Relaxed point defects in Bi2W2O9 (Pbcn)

Each is one defect in a periodic cell, named by the atoms that it adds and removes. Nearby atoms may have rearranged, and its site needn't be the most stable one. Unless it was free, the lattice is the bulk crystal's, which may come from another functional.

W in place of one Bi atom (Bi31O144W33, charge +3), loosely relaxed in r2SCAN:
208
Lattice="0 0 10.9163 0 -10.873 5.4581 23.8366 0 0" pbc="T T T"
W 1.826 -1.254 1.004
O 3.689 -0.387 1.191
O 0.09 -1.68 1.355
O 20.249 -0.917 1.519
W 22.014 -1.319 1.813
Bi 16.591 -1.444 1.993
O 5.984 -0.057 2.079
O 5.979 -2.718 2.227
O 10.313 -2.518 2.282
O 9.766 -5.309 2.682
O 2.296 -2.47 2.686
O 14.002 -0.178 2.747
O 21.769 -2.811 2.774
O 22.285 -5.61 3.142
O 13.471 -2.961 3.117
O 22.333 -0.16 3.111
O 17.871 -5.471 3.214
O 17.873 -2.749 3.212
O 17.871 -0.036 3.216
Bi 7.253 -4.056 3.439
Bi 4.737 -1.315 3.466
W 10.082 -6.806 3.635
W 10.085 -1.37 3.609
W 1.85 -3.975 3.65
O 8.237 -7.221 3.977
O 3.62 -4.474 4.007
O 0.036 -3.661 4.019
O 8.281 -1.785 3.956
O 11.875 -6.487 4.061
O 11.886 -1.058 4.057
O 15.518 -7.181 4.216
O 20.249 -4.37 4.247
O 15.517 -1.736 4.219
W 13.731 -6.783 4.528
W 13.726 -1.341 4.531
W 22.039 -4.01 4.554
Bi 16.584 -9.382 4.731
Bi 19.141 -6.66 4.722
Bi 16.581 -3.94 4.715
Bi 19.152 -1.23 4.715
O 5.985 -5.572 4.932
O 5.944 -2.811 4.921
O 6.022 -0.081 4.874
O 5.918 -8.442 4.985
O 10.317 -8.429 5.024
O 10.326 -3.003 5.017
O 1.516 -5.508 5.131
O 1.589 -0.108 5.237
O 9.738 -5.661 5.417
O 2.086 -2.802 5.422
O 9.783 -0.215 5.407
O 14.007 -10.726 5.483
O 1.89 -8.172 5.473
O 21.838 -7.971 5.537
O 13.996 -5.284 5.477
O 21.847 -2.518 5.538
O 22.356 -10.633 5.832
O 13.452 -7.944 5.834
O 22.307 -5.183 5.85
O 13.455 -2.506 5.838
O 17.874 -8.073 5.939
O 17.865 -5.349 5.939
O 17.872 -2.648 5.948
O 17.866 -10.803 5.951
W 4.988 -9.897 6.064
Bi 7.24 -7.021 6.054
Bi 4.675 -4.276 6.135
Bi 7.308 -1.569 6.109
W 10.074 -9.586 6.346
W 10.08 -4.147 6.345
W 1.751 -6.687 6.431
W 1.869 -1.351 6.453
O 3.755 -1.069 6.636
O 8.271 -9.159 6.669
O 3.557 -6.331 6.74
O 8.272 -3.714 6.67
O 11.888 -9.872 6.801
O 11.887 -4.439 6.79
O 15.512 -9.125 6.941
O 20.211 -6.377 6.923
O 15.51 -3.692 6.944
O 23.815 -7.031 6.97
O 0.09 -1.582 6.992
O 20.233 -0.997 6.952
W 13.721 -9.545 7.26
W 21.984 -6.759 7.322
W 13.724 -4.107 7.259
W 22.018 -1.347 7.299
O 5.48 -8.563 7.413
Bi 19.124 -4.153 7.421
Bi 16.573 -1.456 7.45
Bi 19.147 -9.594 7.452
Bi 16.58 -6.89 7.457
O 10.341 -7.951 7.735
O 5.976 -5.549 7.677
O 5.935 -2.782 7.666
O 10.342 -2.516 7.738
O 1.544 -10.658 7.909
O 1.513 -5.122 7.869
O 9.757 -10.731 8.14
O 9.772 -5.295 8.135
O 2.122 -7.958 8.198
O 13.999 -5.616 8.201
O 2.256 -2.53 8.213
O 13.997 -0.176 8.205
O 21.698 -8.25 8.281
O 21.783 -2.847 8.266
O 13.452 -8.396 8.574
O 22.231 -5.567 8.616
O 13.444 -2.961 8.574
O 22.215 -0.16 8.601
O 17.875 -8.183 8.678
O 17.873 -5.467 8.67
O 17.868 -2.748 8.672
Bi 4.692 -1.404 8.732
O 17.872 -0.042 8.67
Bi 7.16 -9.458 8.831
Bi 4.56 -6.657 8.89
Bi 7.239 -4.082 8.884
W 10.074 -6.815 9.057
W 10.085 -1.381 9.069
W 1.837 -9.439 9.171
W 1.831 -4.001 9.186
O 8.267 -7.239 9.353
O 8.304 -1.84 9.414
O 3.608 -9.917 9.493
O 11.886 -6.495 9.528
O 3.629 -4.547 9.46
O 11.889 -1.054 9.531
O 0.012 -9.132 9.597
O 20.243 -9.9 9.69
O 15.514 -7.186 9.659
O 0.064 -3.655 9.652
O 15.511 -1.753 9.654
O 20.215 -4.379 9.766
W 22.023 -9.467 10.033
W 13.719 -6.782 9.986
W 22.003 -4.015 10.04
W 13.723 -1.349 9.99
Bi 16.589 -9.382 10.166
Bi 19.146 -6.652 10.178
Bi 16.584 -3.954 10.173
Bi 19.116 -1.239 10.16
O 5.926 -8.234 10.306
O 5.938 -5.524 10.399
O 5.963 -2.8 10.39
O 10.318 -8.427 10.483
O 10.351 -3.009 10.489
O 6.026 -0.089 10.486
O 1.576 -5.594 10.619
O 1.507 -0.106 10.619
O 13.991 -10.716 10.942
O 2.144 -8.261 10.917
O 9.778 -5.663 10.857
O 14.007 -5.286 10.939
O 2.319 -2.682 10.92
O 9.774 -0.216 10.862
O 21.739 -7.985 11.013
O 21.772 -2.51 10.995
O 22.299 -10.651 11.324
O 13.464 -7.947 11.297
O 22.308 -5.198 11.328
O 13.466 -2.518 11.299
O 17.874 -10.797 11.399
O 17.89 -8.092 11.404
O 17.863 -5.367 11.407
O 17.871 -2.645 11.395
Bi 7.235 -6.945 11.55
Bi 4.685 -9.683 11.571
Bi 4.687 -4.228 11.642
Bi 7.388 -1.702 11.632
W 10.095 -9.585 11.8
W 10.116 -4.172 11.8
W 1.827 -6.79 11.901
O 8.265 -9.173 12.117
O 8.277 -3.759 12.113
O 3.645 -6.389 12.205
O 11.884 -9.858 12.269
O 11.9 -4.45 12.268
O 15.523 -9.139 12.406
O 0.037 -7.123 12.368
O 20.233 -6.37 12.424
O 15.532 -3.705 12.406
W 13.739 -9.54 12.719
W 13.751 -4.109 12.719
W 22.009 -6.779 12.758
Bi 19.116 -9.598 12.875
Bi 16.594 -6.887 12.909
Bi 19.141 -4.161 12.902
O 5.957 -8.129 13.101
O 5.98 -5.418 13.131
O 5.985 -10.866 13.15
O 10.288 -7.963 13.231
O 1.595 -5.152 13.275
O 1.979 -10.654 13.467
O 9.751 -10.743 13.594
O 21.718 -8.271 13.729
O 2.239 -7.979 13.708
O 14.009 -5.62 13.663
O 13.461 -8.388 14.032
O 17.876 -8.194 14.124
Bi 7.333 -9.425 14.199
Bi 4.657 -6.725 14.289
W 1.852 -9.416 14.747
O 0.054 -9.192 14.852
O 20.217 -9.823 15.253
W 21.992 -9.458 15.465
O 3.698 -9.642 15.577

W in place of one Bi atom (Bi31O144W33, charge +2, atomic moments summing to 0.9 μB), loosely relaxed in r2SCAN:
208
Lattice="0 0 10.9163 0 -10.873 5.4581 23.8366 0 0" pbc="T T T"
W 1.829 -1.259 1.039
O 3.708 -0.409 1.207
O 0.075 -1.675 1.34
O 20.243 -0.92 1.5
W 22.011 -1.326 1.798
Bi 16.592 -1.446 1.99
O 5.994 -0.066 2.102
O 5.967 -2.719 2.239
O 10.308 -2.519 2.294
O 2.302 -2.528 2.615
O 9.773 -5.305 2.692
O 21.757 -2.822 2.751
O 14.006 -0.178 2.751
O 22.275 -5.625 3.136
O 13.476 -2.961 3.12
O 22.32 -0.174 3.103
O 17.873 -5.473 3.208
O 17.873 -2.753 3.206
O 17.87 -0.037 3.21
Bi 4.63 -6.722 3.381
Bi 7.233 -4.056 3.456
Bi 4.71 -1.303 3.468
W 10.081 -6.803 3.646
W 10.081 -1.368 3.621
W 1.859 -3.994 3.69
O 8.239 -7.213 3.987
O 3.654 -4.458 4.014
O 0.024 -3.676 3.997
O 8.281 -1.771 3.97
O 11.878 -6.487 4.071
O 11.891 -1.061 4.066
O 15.521 -7.177 4.217
O 20.244 -4.378 4.231
O 15.52 -1.735 4.218
W 13.734 -6.781 4.53
W 22.04 -4.011 4.538
W 13.728 -1.341 4.533
Bi 16.588 -9.382 4.725
Bi 19.151 -6.656 4.722
Bi 16.586 -3.941 4.71
Bi 19.161 -1.228 4.717
O 5.987 -5.564 4.944
O 5.938 -2.807 4.935
O 6.007 -0.075 4.891
O 5.928 -8.434 5.007
O 10.317 -8.421 5.036
O 10.327 -2.998 5.027
O 1.551 -5.453 5.16
O 1.599 -0.076 5.245
O 1.865 -8.093 5.377
O 9.74 -5.654 5.426
O 2.086 -2.737 5.36
O 9.793 -0.21 5.417
O 14.013 -10.727 5.487
O 21.825 -7.966 5.51
O 13.999 -5.282 5.48
O 21.839 -2.511 5.511
O 22.341 -10.626 5.826
O 13.459 -7.942 5.839
O 22.301 -5.173 5.844
O 13.461 -2.506 5.841
O 17.866 -10.804 5.944
O 17.878 -8.072 5.933
O 17.868 -5.35 5.933
O 17.873 -2.647 5.941
W 4.984 -9.897 6.083
Bi 7.234 -7.009 6.067
Bi 4.657 -4.273 6.141
Bi 7.282 -1.556 6.126
W 10.071 -9.581 6.357
W 10.076 -4.14 6.356
W 1.769 -6.667 6.46
W 1.878 -1.319 6.477
O 3.78 -1.073 6.619
O 8.277 -9.161 6.682
O 3.593 -6.351 6.725
O 8.274 -3.708 6.68
O 11.895 -9.866 6.806
O 11.889 -4.434 6.797
O 15.516 -9.125 6.941
O 23.804 -7.025 6.943
O 20.209 -6.373 6.905
O 15.513 -3.695 6.946
O 20.228 -0.994 6.929
O 0.078 -1.574 6.976
W 13.724 -9.545 7.262
W 21.988 -6.765 7.307
W 13.724 -4.107 7.262
W 22.019 -1.354 7.283
O 5.489 -8.563 7.441
Bi 19.134 -4.158 7.424
Bi 16.575 -1.461 7.444
Bi 19.151 -9.597 7.451
Bi 16.583 -6.89 7.452
O 10.343 -7.95 7.747
O 5.976 -5.547 7.694
O 5.924 -2.775 7.681
O 10.345 -2.514 7.749
O 1.561 -10.697 7.93
O 1.554 -5.179 7.913
O 9.773 -10.73 8.148
O 2.122 -8.016 8.105
O 9.777 -5.292 8.144
O 2.266 -2.597 8.134
O 13.999 -5.616 8.204
O 21.769 -2.859 8.238
O 13.999 -0.176 8.208
O 21.688 -8.262 8.255
O 13.458 -8.395 8.579
O 22.224 -5.584 8.612
O 13.448 -2.961 8.578
O 22.198 -0.177 8.595
O 17.876 -8.187 8.671
O 17.874 -5.469 8.664
O 17.87 -2.752 8.667
Bi 4.654 -1.403 8.731
O 17.871 -0.046 8.663
Bi 7.137 -9.458 8.852
Bi 4.545 -6.647 8.901
Bi 7.221 -4.08 8.906
W 10.069 -6.812 9.068
W 10.083 -1.379 9.08
W 1.845 -9.441 9.186
W 1.846 -4.007 9.228
O 8.267 -7.228 9.364
O 8.305 -1.83 9.421
O 3.629 -9.912 9.489
O 11.89 -6.496 9.537
O 3.668 -4.531 9.466
O 11.894 -1.055 9.541
O 0 -9.138 9.569
O 0.048 -3.67 9.619
O 20.237 -9.905 9.675
O 15.517 -7.182 9.659
O 20.212 -4.386 9.744
O 15.514 -1.753 9.652
W 22.023 -9.466 10.016
W 13.72 -6.781 9.988
W 22.006 -4.015 10.024
W 13.726 -1.349 9.992
Bi 16.594 -9.382 10.16
Bi 19.157 -6.649 10.18
Bi 16.588 -3.955 10.166
Bi 19.121 -1.24 10.16
O 5.915 -8.225 10.326
O 5.939 -5.518 10.415
O 5.952 -2.797 10.403
O 10.315 -8.42 10.496
O 10.349 -3.002 10.501
O 6.026 -0.086 10.499
O 1.606 -5.56 10.649
O 1.533 -0.084 10.637
O 2.142 -8.21 10.842
O 13.993 -10.715 10.946
O 9.785 -5.658 10.866
O 14.008 -5.285 10.943
O 2.3 -2.666 10.851
O 9.781 -0.211 10.87
O 21.729 -7.979 10.987
O 21.763 -2.506 10.97
O 22.293 -10.641 11.316
O 13.47 -7.947 11.301
O 22.301 -5.188 11.321
O 13.473 -2.518 11.302
O 17.875 -10.797 11.392
O 17.892 -8.09 11.398
O 17.865 -5.367 11.4
O 17.872 -2.645 11.389
Bi 4.652 -9.678 11.58
Bi 7.214 -6.936 11.576
Bi 4.66 -4.226 11.649
Bi 7.366 -1.697 11.652
W 10.093 -9.581 11.812
W 10.111 -4.167 11.811
W 1.841 -6.781 11.94
O 8.265 -9.179 12.133
O 8.275 -3.762 12.119
O 3.678 -6.402 12.205
O 11.888 -9.851 12.277
O 0.023 -7.122 12.345
O 11.901 -4.443 12.276
O 15.526 -9.14 12.408
O 20.23 -6.369 12.403
O 15.534 -3.709 12.408
W 13.742 -9.539 12.722
W 22.011 -6.786 12.743
W 13.752 -4.109 12.721
Bi 19.123 -9.603 12.875
Bi 16.598 -6.888 12.902
Bi 19.148 -4.165 12.901
O 5.949 -8.127 13.121
O 5.975 -5.421 13.145
O 5.965 -10.859 13.169
O 10.289 -7.96 13.242
O 1.621 -5.213 13.317
O 2.001 -10.701 13.474
O 9.759 -10.74 13.605
O 2.246 -8.053 13.626
O 21.707 -8.282 13.705
O 14.008 -5.621 13.666
O 13.465 -8.387 14.037
O 17.876 -8.199 14.118
Bi 7.313 -9.427 14.22
W 1.838 -9.438 14.782
O 0.033 -9.22 14.831
O 20.208 -9.829 15.231
W 21.986 -9.461 15.45
O 3.701 -9.62 15.627
